Relaxed structures: Pm-3m Sc3InN(110) on F-43m SiC(110)

1 cell of Sc3InN(110) on 2 of SiC(110), with [001] along [001]; the film is strained by −2.3% and −2.3% in the plane and +1.4% along its normal. The learned potential PET-MAD placed the film on the substrate, for up to three pairs of terminations. DFT then relaxed up to 6 Å on each side of the interface, with the rest of the substrate held and the rest of the film rigid, and the same atoms of each slab alone.

The interface (24 C, 4 In, 4 N, 12 Sc and 24 Si atoms), relaxed in r2SCAN+rVV10:
68
Lattice="0 4.3503 0 -6.1523 0 0 0 0 44.8" pbc="T T F"
C -3.079 1.129 7.122
C -0.002 1.129 7.122
Si -4.618 1.952 7.36
Si -1.542 1.952 7.36
Si -3.077 0.003 8.591
Si -0.001 0.003 8.591
C -4.616 3.291 8.629
C -1.54 3.291 8.629
C -3.078 1.085 10.174
C -0.002 1.085 10.174
Si -4.616 2.173 10.2
Si -1.539 2.173 10.2
Si -3.077 0.003 11.714
Si -0.001 0.003 11.714
C -4.616 3.267 11.718
C -1.54 3.267 11.718
C -3.076 1.088 13.253
C 0 1.088 13.253
Si -4.614 2.175 13.253
Si -1.538 2.175 13.253
Si -3.076 0 14.791
Si 0 0 14.791
C -4.614 3.263 14.791
C -1.538 3.263 14.791
C -3.076 1.088 16.329
C 0 1.088 16.329
Si -4.614 2.175 16.329
Si -1.538 2.175 16.329
Si -3.076 0 17.867
Si 0 0 17.867
C -4.614 3.263 17.867
C -1.538 3.263 17.867
C -3.075 1.088 19.416
C -0.003 1.088 19.4
Si -4.612 2.175 19.397
Si -1.541 2.176 19.416
C -4.609 3.263 20.92
Si -0.006 4.342 20.928
C -1.545 3.257 20.966
Si -3.072 4.348 20.962
C -0.009 1.13 22.435
Si -4.598 2.163 22.449
C -3.068 1.07 22.541
Si -1.557 2.186 22.542
C -4.641 3.241 23.914
Si -6.148 4.325 23.895
C -1.494 3.264 24.102
Si -3.119 4.211 24.052
Sc -5.797 2.154 25.401
Sc -1.397 4.293 26.39
In -4.321 0.03 26.955
N -1.165 2.15 27.011
Sc -2.749 2.187 28.348
Sc -5.855 2.197 28.473
Sc -4.237 0.024 30.032
In -1.18 0.019 30.072
N -4.25 2.2 30.067
Sc -5.778 2.198 31.639
Sc -2.701 2.197 31.639
In -4.278 0.02 33.226
Sc -1.162 0.02 33.209
N -1.175 2.195 33.215
Sc -2.789 2.197 34.715
Sc -5.869 2.197 34.946
In -1.278 0.019 36.276
N -4.149 2.193 36.403
Sc -4.398 0.022 36.569
Sc -2.526 2.195 37.697

The strained slab of Pm-3m Sc3InN(110) alone (4 In, 4 N and 12 Sc atoms), relaxed in r2SCAN+rVV10:
20
Lattice="0 4.3503 0 -6.1523 0 0 0 0 25.6" pbc="T T F"
Sc -5.659 2.171 6.664
Sc -1.288 4.346 7.911
N -1.069 2.17 8.024
In -4.32 4.346 8.103
Sc -2.781 2.171 9.495
Sc -5.837 2.171 9.691
N -4.245 2.171 11.215
Sc -4.24 4.346 11.221
In -1.194 4.346 11.197
Sc -5.775 2.171 12.802
Sc -2.698 2.171 12.802
N -1.171 2.168 14.378
In -4.275 4.344 14.389
Sc -1.159 4.344 14.372
Sc -2.786 2.17 15.877
Sc -5.866 2.17 16.108
In -1.275 4.342 17.439
N -4.146 2.166 17.566
Sc -4.395 4.346 17.732
Sc -2.523 2.168 18.86
